Relaxed structures from a DFT study of an O vacancy near the interface of amorphous Al2O3 on amorphous In3GaZn2O8

They can include metastable forms and reference structures, such as a clean host or a free molecule. Learned potentials proposed many of the starting structures, and made any amorphous part.

A periodic cell (Al52Ga10In30O157Zn20), relaxed in r2SCAN:
269
Lattice="11 0 0 0 11 0 0 0 26.1985" pbc="T T T"
O 7.545 9.484 0.245
O 0.327 10.072 0.204
In 8.236 3.53 0.398
O 5.534 7.171 0.608
In 2.555 3.748 0.651
Zn 3.603 0.341 0.768
Zn 6.949 0.253 0.807
O 9.22 5.191 1.01
Ga 5.731 5.285 1.048
In 3.458 7.459 1.102
In 9.399 9.109 1.08
O 5.982 3.205 1.151
O 1.308 7.739 1.151
O 3.855 5.222 1.419
In 0.09 6.03 1.415
Zn 0.046 2.403 1.63
O 9.175 2.239 1.7
O 3.276 9.679 1.735
O 3.3 2.034 1.912
Zn 1.339 9.726 1.954
O 1.038 3.965 2.262
O 5.865 0.113 2.424
O 9.46 7.489 2.402
O 0.869 0.782 2.574
O 8.867 10.518 2.575
Zn 8.464 5.728 2.727
In 5.342 2.121 2.791
O 6.528 5.649 2.754
O 3.936 7.268 3.159
Zn 4.144 5.195 3.426
Ga 10.33 0.078 3.537
Ga 2.353 1.532 3.473
Zn 8.879 2.726 3.527
O 0.588 6.498 3.601
O 0.26 9.431 3.634
In 4.295 9.454 3.563
O 7.17 1.968 3.937
O 9.451 4.501 4.015
Ga 10.217 7.724 4.111
In 7.281 10.699 4.147
O 4.728 3.528 4.203
O 6.164 8.926 4.212
O 3.576 0.373 4.275
In 0.664 4.425 4.311
Zn 2.323 7.116 4.298
O 10.05 1.511 4.606
In 6.441 6.893 4.587
O 2.67 5.281 4.825
O 1.788 2.571 4.884
O 8.567 7.128 5.004
O 2.959 8.72 5.217
Zn 1.193 9.49 5.38
In 6.33 2.884 5.623
O 8.89 10.167 5.553
O 6.877 4.997 5.685
O 10.883 8.075 5.889
Zn 4.344 0.492 6.048
O 6.382 0.487 5.992
In 8.983 4.978 6.07
In 3.154 3.882 6.2
O 5.141 6.899 6.25
O 0.135 4.833 6.303
In 9.165 1.043 6.48
Zn 1.193 1.579 6.518
O 4.539 2.368 6.611
O 8.132 2.948 6.766
In 8.932 8.405 6.834
O 1.196 10.65 6.872
Zn 0.417 6.551 7.073
In 3.897 8.25 7.111
Zn 5.867 5.465 7.314
O 10.623 2.017 7.482
O 4.328 10.292 7.615
O 2.142 2.817 7.737
O 9.385 6.409 7.657
O 1.809 7.739 7.87
O 7.169 8.713 7.888
In 6.459 10.742 8.005
O 4.184 4.697 8.075
Ga 0.958 9.449 8.22
O 8.382 0.54 8.4
In 4.018 2.52 8.695
O 10.201 9.114 8.762
O 5.96 1.677 8.947
In 7.782 2.765 8.868
O 6.833 4.828 8.924
In 0.378 3.01 9.089
O 4.392 7.992 9.202
Zn 8.663 5.583 9.261
O 9.447 3.84 9.73
Zn 2.31 7.486 9.823
In 6.581 8.077 9.781
O 1.855 9.624 9.838
In 4.001 10.087 9.885
O 3.272 1.056 9.995
In 4.821 5.204 10.053
In 9.25 0.088 10.22
O 6.137 10.101 10.195
Ga 10.166 8.037 10.325
O 10.87 1.322 10.352
O 1.791 3.747 10.396
O 8.513 7.188 10.399
Zn 1.501 0.407 10.633
O 0.553 6.913 10.636
O 4.62 3.245 10.718
O 7.958 1.697 10.901
Zn 5.953 1.66 10.955
O 3.227 6.295 11.069
O 6.033 6.521 11.143
Ga 2.967 2.736 11.527
O 9.877 9.51 11.501
In 9.221 3.002 11.892
In 1.425 5.326 11.872
O 3.797 9.479 11.992
Zn 7.852 6.439 12.194
O 2.089 1.269 12.294
In 4.539 7.442 12.335
O 10.776 4.13 12.501
O 7.878 4.537 12.631
O 5.325 1.102 12.657
O 2.844 4.045 12.818
Zn 5.625 10.229 12.802
O 6.26 8.442 13.002
O 10.022 1.457 13.297
Ga 9.931 8.928 13.272
O 8.8 7.498 13.502
Ga 0.842 1.436 13.594
In 2.455 9.471 13.59
O 0.625 8.378 13.781
O 3.292 7.495 13.926
O 0.986 5.642 14.148
O 5.523 3.666 14.229
Al 7.253 4.113 14.207
Al 10.996 4.224 14.232
Ga 5.901 1.78 14.256
Zn 3.706 4.264 14.416
O 7.673 2.386 14.467
O 1.355 10.955 14.555
O 0.975 2.859 14.746
O 6.399 10.62 14.691
O 9.481 9.984 14.774
In 7.275 8.549 14.853
Al 0.747 7.101 15.01
In 9.15 1.106 15.221
O 9.591 4.421 15.285
O 7.219 5.552 15.328
Al 3.594 7.6 15.694
O 3.068 9.359 15.691
O 3.981 5.718 15.827
Al 8.917 5.948 15.926
O 10.171 7.264 15.922
O 5.473 7.606 15.946
O 5.244 1.521 16.03
Al 9.802 9.006 16.238
Al 1.845 10.526 16.245
O 3 3.505 16.303
Al 5.7 5.773 16.334
O 1.941 6.952 16.294
Al 6.169 0.035 16.378
Al 1.232 2.636 16.523
O 10.407 2.065 16.707
Al 2.364 5.206 16.69
O 7.879 0.331 16.84
O 2.071 1.141 16.882
O 0.297 9.738 16.913
Al 4.517 2.834 16.98
O 0.689 4.344 17.042
Al 9.763 3.662 17.243
O 5.685 4.16 17.225
O 5.375 9.861 17.416
O 8.826 5.227 17.562
Al 5.935 8.107 17.631
O 8.017 2.897 17.751
O 6.53 6.389 17.936
Al 7.231 4.449 18.095
O 4.033 7.796 18.061
O 2.525 10.283 18.219
Al 7.906 1.262 18.343
O 2.571 5.338 18.448
O 4.161 2.054 18.497
Al 4.005 9.506 18.453
Al 2.502 1.167 18.731
Al 0.801 9.653 18.66
O 1.411 2.61 18.796
Al 1.088 4.414 19.045
Al 2.727 6.988 18.978
O 6.436 0.637 19.144
O 10.169 3.545 19.103
O 1.343 8.041 19.146
O 6.71 8.539 19.211
O 10.135 9.13 19.263
O 9.29 0.941 19.393
O 0.03 5.803 19.414
O 0.743 0.251 19.547
Al 10.841 1.914 19.505
Al 7.187 6.827 19.665
O 7.458 4.776 19.847
Al 9.412 5.074 19.885
Al 10.646 7.474 19.888
Al 5.046 1.584 19.988
O 8.897 6.852 19.999
O 4.488 9.434 20.196
Al 6.342 10.027 20.277
Al 9.459 10.397 20.256
O 3.306 0.912 20.428
O 3.393 6.826 20.598
O 1.799 4.361 20.897
O 5.901 6.432 20.859
O 5.887 2.88 20.967
O 7.941 10.204 21.035
O 0.398 1.952 21.255
Al 6.108 4.681 21.309
Al 4.8 7.799 21.333
O 5.553 0.416 21.389
Al 0.915 0.24 21.452
O 2.029 9.864 21.55
Al 3.749 10.523 21.522
O 9.805 4.678 21.585
O 0.123 7.47 21.604
Al 2.901 5.528 21.667
O 10.371 10.454 21.741
O 6.137 8.82 21.983
Al 1.331 3.136 22.077
O 4.327 4.607 22.212
Al 6.487 1.726 22.303
Al 1.664 8.193 22.39
Al 0.068 5.791 22.496
O 3.584 8.335 22.6
Al 7.529 9.607 22.647
O 8.149 2.325 22.68
O 7.151 4.886 22.818
O 1.84 6.341 22.819
O 2.721 2.451 23.005
Al 8.802 4.143 22.956
O 0.586 4.077 23.323
O 3.951 10.96 23.311
O 0.981 0.457 23.433
Al 10.414 10.029 23.433
Al 4.109 3.426 23.513
O 8.944 8.926 23.47
O 7.005 0.111 23.558
O 5.557 2.415 23.686
O 9.758 5.911 23.732
Al 2.612 0.9 23.889
O 0.705 8.836 23.86
O 4.965 6.471 24.051
Al 6.506 5.781 24.226
Al 4.1 7.936 24.221
Al 8.525 1.541 24.254
Al 9.198 7.399 24.41
Al 5.39 10.826 24.352
O 9.799 0.344 24.573
O 9.311 3.384 24.594
O 7.506 7.13 24.843
O 5.342 9.123 24.829
Al 0.043 3.857 24.964
O 3.973 3.4 25.297
Al 0.499 0.616 25.366
O 2.772 8.056 25.351
O 2.318 0.633 25.564
O 7.434 1.803 25.645
Al 5.659 2.607 25.59
O 6.546 4.618 25.564
Al 0.978 8.416 25.62
O 5.166 0.784 25.833
O 10.224 7.771 25.79
Al 6.508 8.23 25.83
O 0.426 2.34 25.861
O 0.995 4.962 25.964

A periodic cell (Al52Ga10In30O157Zn20, charge +2), relaxed in r2SCAN:
269
Lattice="11 0 0 0 11 0 0 0 26.1985" pbc="T T T"
O 0.314 10.062 0.229
O 7.529 9.476 0.304
In 8.232 3.539 0.39
O 5.43 7.122 0.411
In 2.524 3.738 0.65
Zn 3.603 0.34 0.783
Zn 6.927 0.259 0.811
O 9.166 5.221 0.992
Ga 5.692 5.283 1.013
O 6.007 3.258 1.149
In 3.424 7.445 1.128
In 9.4 9.118 1.101
O 1.295 7.734 1.171
O 3.825 5.213 1.425
In 0.055 6.033 1.427
Zn 0.036 2.417 1.637
O 9.171 2.248 1.696
O 3.274 9.669 1.741
O 3.308 2.047 1.919
Zn 1.34 9.729 1.959
O 1.016 3.978 2.278
O 5.843 0.132 2.436
O 9.444 7.492 2.42
O 0.868 0.791 2.561
O 8.86 10.538 2.581
O 6.487 5.716 2.711
Zn 8.423 5.746 2.715
In 5.349 2.15 2.776
O 3.956 7.259 3.167
Zn 4.13 5.185 3.418
Ga 10.333 0.102 3.518
Ga 2.347 1.54 3.463
Zn 8.879 2.748 3.516
O 0.575 6.508 3.625
O 0.243 9.442 3.63
In 4.289 9.466 3.567
O 7.174 1.986 3.925
O 9.428 4.529 4.002
Ga 10.202 7.734 4.119
In 7.269 10.707 4.123
O 4.714 3.524 4.213
O 6.155 8.934 4.212
O 3.525 0.358 4.289
In 0.645 4.432 4.321
Zn 2.322 7.111 4.285
O 10.064 1.531 4.6
In 6.401 6.901 4.58
O 2.659 5.285 4.837
O 1.779 2.574 4.879
O 8.537 7.133 5.016
O 2.971 8.699 5.213
Zn 1.204 9.482 5.342
In 6.332 2.875 5.618
O 8.853 10.172 5.554
O 6.843 4.992 5.679
O 10.862 8.098 5.899
Zn 4.304 0.511 6.042
O 6.343 0.501 5.952
In 8.95 5.018 6.045
In 3.164 3.856 6.163
O 0.092 4.806 6.321
O 5.182 6.939 6.307
In 9.155 1.056 6.441
Zn 1.205 1.537 6.478
O 4.548 2.373 6.635
O 8.158 2.955 6.754
In 8.892 8.418 6.817
O 1.344 10.617 6.841
Zn 0.398 6.547 7.044
In 3.876 8.261 7.111
Zn 5.848 5.447 7.319
O 10.673 1.748 7.581
O 4.328 10.312 7.635
O 2.132 2.805 7.699
O 9.373 6.444 7.651
O 1.794 7.734 7.858
In 6.441 10.763 7.947
O 7.168 8.767 7.951
O 4.184 4.694 8.12
Ga 0.97 9.459 8.183
O 8.344 0.546 8.353
In 3.988 2.54 8.71
In 7.763 2.737 8.845
O 10.203 9.18 8.773
O 5.926 1.636 8.94
O 6.853 4.79 8.922
In 0.393 2.957 9.047
Zn 8.681 5.554 9.227
O 4.348 8.04 9.233
O 9.476 3.799 9.659
Zn 2.325 7.479 9.787
In 6.552 8.101 9.809
O 1.853 9.651 9.811
In 3.988 10.127 9.847
In 9.334 0.042 10.079
O 3.245 1.094 10.092
In 4.902 5.141 10.08
O 1.896 3.58 10.341
Ga 10.187 8 10.273
O 8.52 7.184 10.357
O 6.105 10.103 10.371
O 10.865 1.349 10.459
O 0.578 6.88 10.593
Zn 1.46 0.362 10.689
O 4.702 3.197 10.745
O 7.982 1.61 10.857
Zn 6.004 1.633 10.954
O 3.228 6.24 11.057
O 5.999 6.542 11.136
Ga 3.062 2.574 11.533
O 9.997 9.494 11.465
In 1.474 5.16 11.694
In 9.264 2.904 11.813
O 3.769 9.532 11.956
Zn 7.83 6.344 12.076
In 4.378 7.475 12.289
O 2.138 1.091 12.443
O 10.849 3.997 12.377
O 7.898 4.466 12.489
Zn 5.775 10.224 12.602
O 5.331 1.093 12.7
O 2.874 3.895 12.803
O 6.066 8.381 12.981
Ga 9.835 8.965 13.203
O 9.993 1.4 13.326
O 8.651 7.581 13.337
Ga 0.787 1.498 13.637
In 2.819 10.097 13.646
O 1.047 5.715 13.808
O 3.094 7.729 13.967
Al 10.979 4.353 14.081
Ga 5.89 1.969 14.204
O 5.614 3.808 14.151
Al 7.438 4.195 14.165
O 0.261 8.413 14.338
Zn 3.75 4.23 14.393
O 7.679 2.429 14.5
Al 1.48 7.184 14.511
O 1.292 0.014 14.672
O 0.914 2.984 14.715
In 7.262 8.467 14.675
O 9.282 9.943 14.746
O 6.451 10.422 14.678
O 9.47 4.7 14.874
In 9.068 1.048 15.223
O 7.169 5.646 15.251
O 3.207 9.556 15.701
O 4.034 5.88 15.805
Al 3.673 7.759 15.839
Al 10.294 8.904 15.829
O 5.207 1.5 15.921
Al 8.818 5.933 15.942
O 5.665 7.706 15.963
O 9.093 7.647 16.146
O 3.072 3.588 16.227
O 1.936 6.988 16.192
Al 6.144 0.007 16.291
Al 5.733 5.775 16.315
Al 1.885 10.616 16.36
Al 1.157 2.744 16.477
O 10.328 2.147 16.639
Al 2.424 5.282 16.719
O 7.814 0.31 16.836
O 2.01 1.273 16.927
O 0.394 9.713 16.933
Al 4.503 2.796 16.966
O 0.806 4.411 17.079
O 5.67 4.14 17.165
O 8.74 5.021 17.448
O 5.427 9.862 17.404
Al 9.522 3.425 17.51
Al 5.921 8.098 17.721
O 7.856 2.77 17.894
O 6.505 6.352 17.959
O 4.016 7.867 17.966
Al 7.141 4.388 18.145
O 2.531 10.342 18.183
Al 7.827 1.11 18.415
Al 4.041 9.616 18.442
O 4.158 2.027 18.498
O 2.67 5.422 18.479
Al 0.828 9.634 18.715
Al 2.459 1.221 18.808
O 1.366 2.658 18.919
Al 1.196 4.461 19.048
Al 2.867 7.037 19.117
O 6.376 0.546 19.211
O 10.035 3.461 19.206
O 1.426 8.021 19.188
O 6.73 8.498 19.244
O 10.209 9.092 19.341
O 9.29 0.858 19.383
O 0.026 5.741 19.412
O 0.769 0.272 19.567
Al 10.818 1.894 19.61
Al 7.208 6.799 19.703
O 7.478 4.736 19.863
Al 10.682 7.427 19.905
Al 5.012 1.518 20.039
Al 9.425 5.032 19.979
O 8.923 6.803 19.998
O 4.475 9.546 20.128
Al 9.445 10.332 20.29
Al 6.283 9.953 20.354
O 3.281 0.919 20.486
O 3.527 6.797 20.727
O 1.827 4.37 20.927
O 5.995 6.357 20.933
O 5.887 2.843 20.972
O 7.922 10.164 21.052
O 0.356 1.941 21.336
Al 6.161 4.608 21.325
Al 0.895 0.233 21.496
O 5.549 0.393 21.467
O 1.967 9.84 21.531
O 0.146 7.415 21.621
Al 3.717 10.421 21.555
O 9.835 4.655 21.653
Al 2.92 5.497 21.739
Al 4.938 7.508 21.816
O 10.341 10.46 21.777
O 6.142 8.813 22.007
Al 1.325 3.137 22.097
Al 6.498 1.7 22.307
O 4.343 4.567 22.289
Al 1.656 8.197 22.413
Al 0.096 5.788 22.565
O 3.561 8.478 22.628
O 8.15 2.313 22.701
Al 7.542 9.606 22.68
O 7.172 4.85 22.836
O 1.884 6.361 22.873
O 2.686 2.409 23.02
Al 8.81 4.109 23
O 3.927 10.955 23.347
O 0.631 4.098 23.359
O 0.956 0.41 23.471
Al 4.092 3.337 23.522
O 8.948 8.92 23.505
Al 10.417 10.033 23.471
O 7.049 0.112 23.603
O 5.085 6.749 23.593
O 5.54 2.334 23.703
O 9.774 5.908 23.782
Al 2.581 0.868 23.916
O 0.689 8.809 23.883
Al 6.481 5.825 24.159
Al 8.492 1.491 24.267
Al 4.085 8.082 24.255
Al 9.195 7.393 24.442
Al 5.391 10.913 24.356
O 9.789 0.336 24.625
O 9.322 3.378 24.619
O 7.483 7.139 24.84
O 5.352 9.2 24.861
Al 0.044 3.868 24.984
O 3.95 3.386 25.299
Al 0.483 0.615 25.409
O 2.766 8.035 25.369
O 6.411 4.646 25.48
O 2.302 0.613 25.596
Al 5.653 2.638 25.596
Al 0.96 8.402 25.64
O 7.419 1.826 25.657
O 10.209 7.763 25.828
Al 6.506 8.258 25.831
O 5.167 0.815 25.875
O 0.453 2.354 25.878
O 0.977 4.981 25.988

A periodic cell (Al52Ga10In30O157Zn20, charge +2), relaxed in r2SCAN:
269
Lattice="11 0 0 0 11 0 0 0 26.1985" pbc="T T T"
O 0.329 10.063 0.231
O 7.541 9.48 0.298
In 8.234 3.549 0.393
O 5.435 7.123 0.395
In 2.532 3.738 0.643
Zn 3.623 0.341 0.79
Zn 6.955 0.262 0.833
O 9.18 5.23 0.983
Ga 5.695 5.283 1.004
O 6.013 3.259 1.143
In 3.437 7.453 1.13
In 9.409 9.125 1.103
O 1.308 7.736 1.174
O 3.829 5.218 1.415
In 0.066 6.039 1.432
Zn 0.033 2.44 1.642
O 9.168 2.265 1.707
O 3.274 9.67 1.744
O 3.3 2.055 1.915
Zn 1.341 9.735 1.968
O 1.016 4.001 2.278
O 5.833 0.147 2.431
O 9.433 7.505 2.423
O 0.856 0.807 2.555
O 8.842 10.555 2.569
O 6.491 5.723 2.691
Zn 8.424 5.758 2.701
In 5.346 2.162 2.773
O 3.954 7.26 3.174
Zn 4.104 5.185 3.408
Ga 10.318 0.121 3.503
Ga 2.332 1.558 3.462
Zn 8.86 2.758 3.529
O 0.553 6.53 3.636
O 0.225 9.458 3.627
In 4.267 9.471 3.583
O 7.159 1.992 3.94
O 9.413 4.543 3.997
Ga 10.175 7.754 4.13
In 7.245 10.72 4.133
O 4.698 3.532 4.2
O 6.143 8.94 4.19
O 3.492 0.359 4.282
In 0.623 4.449 4.321
Zn 2.305 7.126 4.284
O 10.049 1.535 4.605
In 6.374 6.906 4.555
O 2.639 5.299 4.822
O 1.752 2.591 4.875
O 8.507 7.146 5.019
O 2.944 8.705 5.224
Zn 1.18 9.497 5.346
In 6.296 2.877 5.631
O 8.812 10.179 5.561
O 6.81 5.003 5.66
O 10.817 8.133 5.913
Zn 4.264 0.516 6.037
O 6.299 0.503 5.963
In 8.919 5.035 6.037
In 3.132 3.886 6.165
O 0.062 4.836 6.318
O 5.189 6.987 6.31
In 9.131 1.068 6.441
Zn 1.159 1.577 6.485
O 4.49 2.381 6.614
O 8.139 2.979 6.734
In 8.82 8.432 6.828
O 1.268 10.649 6.836
Zn 0.357 6.578 7.038
In 3.86 8.269 7.132
Zn 5.841 5.484 7.306
O 10.632 1.787 7.601
O 4.261 10.317 7.615
O 2.083 2.856 7.697
O 9.341 6.469 7.656
O 1.754 7.768 7.867
In 6.378 10.783 7.982
O 4.155 4.727 8.069
O 7.162 8.791 8.057
Ga 0.916 9.493 8.182
O 8.297 0.573 8.331
In 3.946 2.568 8.694
In 7.752 2.769 8.828
O 10.153 9.21 8.803
O 5.907 1.731 8.89
O 6.819 4.817 8.907
In 0.367 3.011 9.056
Zn 8.623 5.592 9.217
O 4.328 8.074 9.285
O 9.44 3.839 9.661
Zn 2.262 7.498 9.78
O 1.758 9.687 9.826
In 3.88 10.156 9.829
In 9.297 0.045 10.038
O 3.187 1.125 10.027
In 4.849 5.167 10.034
In 6.526 8.218 9.967
O 5.981 10.272 10.236
O 1.856 3.676 10.347
Ga 10.143 8.028 10.293
O 8.486 7.197 10.407
O 10.787 1.384 10.463
O 0.528 6.923 10.65
Zn 1.426 0.44 10.691
O 4.638 3.232 10.725
O 7.949 1.595 10.844
Zn 5.961 1.63 10.897
O 3.18 6.261 10.992
O 5.99 6.482 11.159
O 9.887 9.497 11.505
Ga 3.009 2.681 11.552
In 1.433 5.238 11.747
In 9.29 2.831 11.775
Zn 7.842 6.255 12.045
O 3.625 9.555 11.994
In 4.386 7.501 12.18
O 2.086 1.234 12.361
O 10.892 3.887 12.359
O 7.969 4.425 12.525
O 6.154 8.618 12.535
Zn 5.458 10.396 12.643
O 5.26 1.268 12.683
O 2.876 4.039 12.829
Ga 9.748 8.935 13.22
O 10.019 1.339 13.391
O 8.593 7.516 13.449
Ga 0.838 1.44 13.647
In 2.441 9.54 13.676
O 0.809 5.696 13.878
O 3.3 7.55 13.918
Al 10.967 4.18 14.062
Ga 5.853 2.048 14.21
Al 7.543 4.164 14.211
O 0.409 8.529 14.201
O 5.676 3.908 14.254
Zn 3.799 4.368 14.384
In 6.999 8.489 14.415
O 7.663 2.377 14.483
O 6.289 10.406 14.641
O 0.98 2.917 14.734
O 1.348 10.982 14.679
O 9.205 9.822 14.834
O 9.456 4.449 14.915
Al 0.717 6.943 14.996
In 9.087 1.069 15.262
O 7.317 5.681 15.282
Al 3.61 7.616 15.707
O 3.132 9.377 15.719
Al 10.435 9.006 15.789
O 5.22 1.52 15.925
O 4.084 5.82 15.886
Al 8.997 5.831 15.91
O 10.119 7.22 15.932
O 5.695 7.668 15.894
O 1.943 6.873 16.208
Al 6.115 0.003 16.275
O 3.082 3.566 16.266
Al 5.82 5.74 16.298
Al 1.99 10.601 16.358
Al 1.24 2.692 16.491
O 10.414 2.074 16.676
O 7.8 0.299 16.798
Al 2.454 5.209 16.771
O 2.126 1.244 16.927
O 0.456 9.76 16.946
Al 4.543 2.805 16.983
O 0.758 4.355 17.077
O 5.757 4.118 17.175
O 5.413 9.837 17.375
Al 9.707 3.467 17.485
O 8.85 5.049 17.47
Al 5.916 8.075 17.677
O 8.004 2.775 17.842
O 6.586 6.364 17.913
O 4.074 7.801 18.02
Al 7.249 4.36 18.123
O 2.585 10.325 18.2
Al 7.879 1.119 18.378
O 4.213 2.042 18.517
O 2.658 5.368 18.517
Al 4.065 9.547 18.457
Al 0.887 9.631 18.729
Al 2.532 1.204 18.814
O 1.423 2.627 18.899
Al 1.184 4.419 19.111
Al 2.893 6.994 19.128
O 6.427 0.553 19.183
O 10.14 3.472 19.22
O 1.468 8.009 19.182
O 6.758 8.503 19.194
O 10.248 9.087 19.318
O 9.331 0.845 19.361
O 0.055 5.748 19.421
O 0.812 0.254 19.575
Al 10.867 1.866 19.594
Al 7.235 6.809 19.674
O 7.53 4.722 19.842
Al 10.716 7.429 19.906
Al 5.068 1.511 20.037
Al 9.453 5.04 19.98
O 8.947 6.814 19.988
O 4.517 9.53 20.137
Al 6.323 9.946 20.331
Al 9.482 10.324 20.278
O 3.334 0.907 20.486
O 3.542 6.774 20.743
O 1.831 4.351 20.95
O 6.018 6.347 20.895
O 5.933 2.839 20.971
O 7.959 10.144 21.035
O 0.387 1.927 21.326
Al 6.195 4.603 21.311
Al 0.924 0.221 21.501
O 5.605 0.385 21.452
O 2 9.832 21.528
O 0.175 7.415 21.621
Al 3.753 10.41 21.553
O 9.855 4.662 21.654
Al 2.937 5.478 21.755
Al 4.965 7.497 21.805
O 10.37 10.446 21.771
O 6.18 8.792 21.993
Al 1.334 3.117 22.119
Al 6.534 1.693 22.31
O 4.367 4.551 22.284
Al 1.685 8.191 22.419
Al 0.116 5.785 22.571
O 3.588 8.47 22.628
O 8.182 2.312 22.706
Al 7.569 9.6 22.669
O 7.197 4.853 22.826
O 1.901 6.349 22.884
O 2.706 2.401 23.026
Al 8.834 4.111 23.003
O 3.961 10.955 23.336
O 0.635 4.086 23.367
O 0.982 0.405 23.463
Al 4.117 3.325 23.52
O 8.972 8.919 23.503
Al 10.44 10.03 23.47
O 7.077 0.107 23.596
O 5.108 6.738 23.579
O 5.567 2.325 23.7
O 9.792 5.907 23.785
Al 2.609 0.855 23.916
O 0.713 8.808 23.884
Al 6.504 5.822 24.153
Al 8.517 1.493 24.276
Al 4.109 8.068 24.254
Al 9.213 7.394 24.445
Al 5.42 10.908 24.356
O 9.817 0.339 24.622
O 9.334 3.38 24.629
O 7.501 7.138 24.838
O 5.373 9.194 24.85
Al 0.054 3.87 24.995
O 3.97 3.381 25.296
Al 0.506 0.616 25.416
O 2.784 8.033 25.367
O 6.431 4.646 25.476
O 2.323 0.604 25.594
Al 5.667 2.625 25.597
Al 0.978 8.402 25.644
O 7.438 1.821 25.661
O 10.225 7.768 25.83
Al 6.523 8.257 25.828
O 5.181 0.809 25.872
O 0.472 2.355 25.885
O 0.99 4.986 25.987
